Relaxed point defects in PtBi (P63/mmc)

Each is one defect in a periodic cell, named by the atoms that it adds and removes. Nearby atoms may have rearranged, and its site needn't be the most stable one. Unless it was free, the lattice is the bulk crystal's, which may come from another functional.

One Pt vacancy (Bi24Pt23), relaxed in r2SCAN+rVV10:
47
Lattice="8.7161 0 -5.5166 -4.3581 7.5484 -5.5166 4.3581 7.5484 5.5166" pbc="T T T"
Pt 4.358 7.548 -8.282
Bi 4.376 5.031 -6.874
Bi 2.169 8.792 -6.874
Bi 6.529 8.823 -6.874
Pt 6.584 3.746 -5.507
Pt 2.179 3.774 -5.517
Pt -0.047 7.522 -5.507
Pt 4.358 7.548 -5.483
Pt 6.538 11.377 -5.507
Bi 8.737 2.445 -4.117
Bi 4.379 2.512 -4.123
Bi -2.251 6.307 -4.117
Bi 2.159 6.282 -4.142
Bi 6.554 6.277 -4.142
Bi -0.014 10.049 -4.123
Bi 4.361 10.086 -4.142
Bi 8.709 10.084 -4.123
Bi 6.588 13.893 -4.117
Pt 4.358 0 -2.758
Pt 2.209 3.729 -2.763
Pt -2.179 3.774 -2.758
Pt 6.591 3.777 -2.754
Pt -0.024 7.5 -2.754
Pt 4.358 7.548 -2.758
Pt 8.74 7.596 -2.763
Pt 2.125 11.32 -2.763
Pt 6.508 11.368 -2.754
Bi 2.128 1.204 -1.4
Bi 0.007 5.013 -1.394
Bi 4.355 5.011 -1.374
Bi 8.73 5.048 -1.394
Bi 2.162 8.82 -1.374
Bi 6.557 8.815 -1.374
Bi 10.967 8.789 -1.4
Bi 4.337 12.584 -1.394
Bi -0.021 12.652 -1.4
Pt 2.178 3.72 -0.01
Pt 6.537 3.774 0
Pt 0 7.548 0
Pt 4.358 7.548 -0.033
Pt 8.763 7.575 -0.01
Pt 2.133 11.35 -0.01
Bi 2.187 6.274 1.357
Bi 6.547 6.305 1.357
Bi 4.34 10.066 1.357
Pt 2.179 3.774 2.758
Pt 4.358 7.548 2.765
